Monoclinic Zn5In2Te4Se4 from first principles

Zn5In2Te4Se4 was derived from Zn5In2S8 (I-4m2; itself a constructed crystal) by replacing S by Se, then replacing 50% of the Se by Te in an ordered pattern.

VASP relaxed the cell in HSE06, with PBE PAW potentials (Zn, Se, In_d, Te_GW), a 450 eV cutoff, Gaussian smearing of 0.02 eV, 25% exact exchange screened at 0.2 1/Å, and energies, forces and stresses corrected to twice the k-points along each axis by r2SCAN's change. A copy was also relaxed with r2SCAN (VASP).

Computing times, on virtual CPUs of a shared Intel Xeon server
Method | k-points | One run
HSE06 (VASP) | 2×2×2 | 8.9 min on 16 CPUs
r2SCAN (VASP) | 5×5×5 | 5.5 min on 16 CPUs
r2SCAN0 (VASP) | 2×2×2 | 6.9 min on 16 CPUs
One run is the wall time to compute the 15-atom cell from scratch, at fixed geometry with those k-points, plus any analysis of its bands, orbitals and charges, which differs between methods. Semilocal runs correct the energies, forces and stresses of HSE06 (VASP) and r2SCAN0 (VASP) for a coarse k-mesh, and a single run's time leaves them out.

Spin-orbit coupling is left out of the properties listed below, though the crystal holds Te. The HSE06 k-mesh is coarse, which can put its gap about 0.05 eV off.

Band gap (eV): HSE06 gives 1.37, r2SCAN gives 0.96
Formation energy (eV/atom): HSE06 gives −0.655, r2SCAN gives −0.640
Volume per atom (Å³): HSE06 gives 28.27, r2SCAN gives 27.99

In HSE06 the valence edge is mainly Te p. r2SCAN0 typically makes a semiconductor's gap 0.7 eV too wide. The hybrid r2SCAN0 in the program VASP disagrees on the band gap, giving 2.27 eV. Local-orbital LDA in the program SIESTA disagrees on the band gap, giving 0.40 eV.

At 0 K, the machine-learned potential PET-OMAD-S+D3(BJ) finds no imaginary vibration at the zone centre. Its HSE06 energy of mixing from Zn5In2Se8 and Zn5In2Te8 in the I-4m2 structure is +18 meV/atom.

The crystal is monoclinic (C2). Its primitive cell in POSCAR format:
Zn5In2Te4Se4
1.0
0 6.0618 -6.0426
0 5.9327 5.9121
5.9148 -5.9973 0.0652
Te Se Zn In
4 4 5 2
Direct
0.3812 0.1673 0.7839
0.4027 0.6166 0.7839
0.8641 0.622 0.7494
0.8853 0.1274 0.7494
0.3675 0.6068 0.2303
0.8628 0.6235 0.2303
0.8714 0.1149 0.2408
0.3695 0.1259 0.2408
0.0078 0.0078 0.0155
0.4736 0.5018 0.4828
0.0198 0.5198 0.0395
0.0092 0.981 0.4828
0.4947 0.9947 0.9895
0.4808 0.9847 0.4905
0.0097 0.5057 0.4905